Relaxed surfaces of ScTi2B6 (P6/mmm)

Miller indices refer to the conventional cell with roughly a = 3.1 Å, c = 10.0 Å. A slab's termination, or an adsorbate's site, needn't be the most stable one. Unless it was free, the lattice is the bulk crystal's, which may come from another functional.

A (0001) slab (24 B, 4 Sc and 8 Ti atoms), relaxed in r2SCAN:
36
Lattice="3.0549 0 0 0 5.2913 0 0 0 34.9178" pbc="T T F"
Sc 0 0 7.593
B 1.527 0.907 9.24
B 1.527 4.384 9.24
B 0 1.772 9.254
B 0 3.519 9.254
Ti 0 0 10.845
Ti 1.527 2.646 10.86
B 1.527 0.883 12.456
B 0 1.764 12.453
B 0 3.528 12.453
B 1.527 4.408 12.456
Ti 0 0 14.051
Ti 1.527 2.646 14.059
B 1.527 0.882 15.667
B 0 1.764 15.665
B 0 3.527 15.665
B 1.527 4.409 15.667
Sc 0 0 17.456
Sc 1.527 2.646 17.462
B 1.527 0.882 19.252
B 0 1.763 19.251
B 0 3.528 19.251
B 1.527 4.41 19.252
Ti 0 0 20.859
Ti 1.527 2.646 20.867
B 1.527 0.882 22.465
B 0 1.762 22.462
B 0 3.529 22.462
B 1.527 4.409 22.465
Ti 0 0 24.058
Ti 1.527 2.646 24.073
B 1.527 0.873 25.664
B 0 1.738 25.677
B 0 3.553 25.677
B 1.527 4.418 25.664
Sc 1.527 2.646 27.325

A (0001) slab (12 B, 2 Sc and 4 Ti atoms), relaxed in r2SCAN with the first 9 atoms held:
18
Lattice="3.0549 0 0 -1.5275 2.6456 0 0 0 33.1255" pbc="T T F"
Ti 0 0 12.26
B 1.527 0.882 13.874
B 0 1.764 13.874
Sc 0 0 15.667
B 1.527 0.882 17.459
B 0 1.764 17.459
Ti 0 0 19.074
B 1.527 0.882 20.671
B 0 1.764 20.671
B 1.527 0.882 7.52
B 0 1.764 7.52
Ti 0 0 9.004
B 1.527 0.882 10.655
B 0 1.764 10.655
Ti 0 0 22.27
B 1.527 0.882 23.888
B 0 1.764 23.888
Sc 0 0 25.624

A (10-13) slab (30 B, 5 Sc and 10 Ti atoms), relaxed in r2SCAN:
45
Lattice="3.0549 0 0 1.5275 12.7739 0 0 0 24.0371" pbc="T T F"
B 1.527 5.938 7.587
B 3.055 1.827 7.683
Sc 3.055 7.851 7.727
B 3.055 10.502 7.743
Ti 1.527 3.499 7.903
Ti 1.527 12.14 7.969
B 3.055 5.36 8.061
B 1.527 1.216 8.176
B 1.527 9.867 8.247
B 3.055 4.219 9.517
B 1.527 0.093 9.609
B 1.527 8.698 9.607
Sc 1.527 6.205 9.948
Ti 3.055 1.874 9.982
Ti 3.055 10.5 10.022
B 1.527 3.682 10.22
B 3.055 8.144 10.303
B 1.527 12.317 10.299
B 1.527 2.608 11.636
B 3.055 7.05 11.709
B 1.527 11.218 11.684
Ti 1.527 0.241 12.008
Sc 3.055 4.555 12.019
Ti 1.527 8.869 12.03
B 3.055 2.06 12.328
B 1.527 6.502 12.401
B 3.055 10.666 12.354
B 3.055 0.965 13.735
B 3.055 9.567 13.738
B 1.527 5.427 13.817
Ti 1.527 11.383 14.015
Sc 1.527 2.905 14.09
Ti 3.055 7.236 14.055
B 1.527 0.412 14.43
B 1.527 9.017 14.428
B 3.055 4.89 14.52
B 3.055 12.016 15.79
B 1.527 7.893 15.861
B 3.055 3.749 15.977
Ti 1.527 5.61 16.134
Ti 3.055 9.743 16.068
Sc 3.055 1.259 16.31
B 1.527 11.381 16.294
B 3.055 7.282 16.354
B 1.527 3.172 16.45

A (11-26) slab (60 B, 10 Sc and 20 Ti atoms), relaxed in r2SCAN:
90
Lattice="5.2913 0 0 0 13.5709 0 0 0 25.2065" pbc="T T F"
Sc 2.646 8.507 7.453
Ti 2.646 3.837 7.592
B 1.847 6.055 7.565
B 3.444 6.055 7.565
B 1.824 1.689 7.694
B 3.467 1.689 7.694
Ti 2.646 12.992 7.692
B 1.815 10.889 7.757
B 3.477 10.889 7.757
B 0.871 4.992 8.503
B 4.42 4.992 8.503
B 0.886 0.587 8.623
B 4.405 0.587 8.623
Ti 0 2.765 8.613
Sc 0 7.367 8.554
B 0.889 9.774 8.682
B 4.402 9.774 8.682
Ti 0 11.942 8.702
B 1.768 3.995 9.714
B 3.523 3.995 9.714
Sc 2.646 6.369 9.804
B 1.762 8.717 9.818
B 3.529 8.717 9.818
B 1.763 13.148 9.819
B 3.528 13.148 9.819
Ti 2.646 1.753 9.851
Ti 2.646 10.92 9.911
B 0.879 2.952 10.832
B 4.413 2.952 10.832
Ti 0 0.736 10.883
Sc 0 5.322 10.865
B 0.88 7.669 10.938
B 4.412 7.669 10.938
Ti 0 9.889 10.93
B 0.878 12.101 10.919
B 4.413 12.101 10.919
B 1.763 1.937 11.994
B 3.528 1.937 11.994
Sc 2.646 4.287 12.041
Ti 2.646 13.273 12.046
B 1.763 6.645 12.094
B 3.529 6.645 12.094
Ti 2.646 8.857 12.081
B 1.764 11.077 12.054
B 3.527 11.077 12.054
B 0.883 0.898 13.113
B 4.408 0.898 13.113
Ti 0 12.257 13.126
Sc 0 3.256 13.166
B 0.882 5.606 13.212
B 4.409 5.606 13.212
Ti 0 7.841 13.16
B 0.882 10.036 13.152
B 4.409 10.036 13.152
Sc 2.646 2.221 14.341
Ti 2.646 6.807 14.323
B 1.768 9.013 14.288
B 3.524 9.013 14.288
Ti 2.646 11.225 14.277
B 1.766 13.445 14.268
B 3.525 13.445 14.268
B 1.767 4.591 14.374
B 3.524 4.591 14.374
Ti 0 10.194 15.296
Sc 0 1.174 15.402
Ti 0 5.789 15.355
B 0.882 7.965 15.387
B 4.409 7.965 15.387
B 0.884 12.397 15.389
B 4.408 12.397 15.389
B 0.877 3.548 15.493
B 4.414 3.548 15.493
Ti 2.646 9.171 16.504
B 1.756 11.34 16.525
B 3.535 11.34 16.525
Ti 2.646 4.778 16.593
B 1.759 6.956 16.584
B 3.532 6.956 16.584
Sc 2.646 0.175 16.653
B 1.775 2.551 16.704
B 3.517 2.551 16.704
B 0.831 10.225 17.449
B 4.46 10.225 17.449
B 0.821 5.854 17.512
B 4.47 5.854 17.512
Ti 0 8.122 17.515
B 0.798 1.488 17.642
B 4.493 1.488 17.642
Ti 0 3.706 17.615
Sc 0 12.607 17.754

A (10-12) slab (60 B, 10 Sc and 20 Ti atoms), relaxed in r2SCAN:
90
Lattice="3.0549 0 0 0 22.6429 0 0 0 26.7106" pbc="T T F"
Sc 0 8.778 7.511
B 1.527 17.815 7.519
B 1.527 6.945 7.662
B 0 17.612 7.949
B 0 6.453 8.246
Ti 1.527 15.678 8.239
Ti 1.527 4.609 8.41
B 0 14.023 8.359
B 0 2.946 8.485
B 1.527 13.554 8.976
B 1.527 2.434 9.08
B 1.527 9.963 9.14
Ti 0 0.593 9.172
Ti 0 11.775 9.17
B 1.527 21.603 9.222
B 0 16.892 9.649
Sc 1.527 19.029 9.631
B 0 21.064 9.824
B 0 5.603 9.877
B 0 9.565 9.909
Sc 1.527 7.609 9.953
B 1.527 16.498 10.447
B 1.527 12.81 10.613
Ti 0 14.638 10.581
B 1.527 1.581 10.672
Ti 0 3.392 10.748
B 1.527 5.199 10.666
B 0 20.121 11.34
B 0 1.159 11.442
B 0 12.412 11.391
B 0 8.761 11.516
Ti 1.527 10.593 11.452
Ti 1.527 21.968 11.467
B 1.527 15.709 12.047
Sc 0 17.702 12.033
B 1.527 19.689 12.114
B 1.527 4.401 12.254
Sc 0 6.38 12.275
B 1.527 8.353 12.303
B 0 15.296 12.835
Ti 1.527 13.438 12.904
B 0 0.312 12.982
Ti 1.527 2.142 13.01
B 0 3.988 13.036
B 0 11.618 12.968
B 1.527 11.218 13.742
B 1.527 18.848 13.674
Ti 0 20.694 13.701
B 1.527 22.524 13.728
Ti 0 9.398 13.806
B 1.527 7.54 13.876
B 0 14.483 14.407
Sc 1.527 16.456 14.435
B 0 18.436 14.456
B 0 3.147 14.597
Sc 1.527 5.134 14.678
B 0 7.127 14.664
Ti 0 0.868 15.243
B 1.527 14.075 15.195
B 1.527 10.424 15.319
Ti 0 12.243 15.258
B 1.527 21.677 15.269
B 1.527 2.715 15.371
B 0 17.637 16.044
Ti 1.527 19.444 15.963
B 0 21.255 16.039
Ti 1.527 8.198 16.13
B 0 10.026 16.097
B 0 6.338 16.264
B 1.527 13.271 16.802
Sc 0 15.227 16.757
B 1.527 17.233 16.834
B 1.527 1.772 16.887
Sc 0 3.807 17.08
B 1.527 5.944 17.061
B 0 1.233 17.488
Ti 1.527 11.061 17.541
Ti 1.527 22.243 17.539
B 0 12.873 17.571
B 0 20.402 17.631
B 0 9.282 17.735
B 1.527 19.89 18.225
Ti 0 18.227 18.301
B 1.527 8.813 18.352
Ti 0 7.158 18.472
B 1.527 16.383 18.465
B 1.527 5.224 18.762
B 0 15.891 19.048
B 0 5.021 19.191
Sc 1.527 14.058 19.2
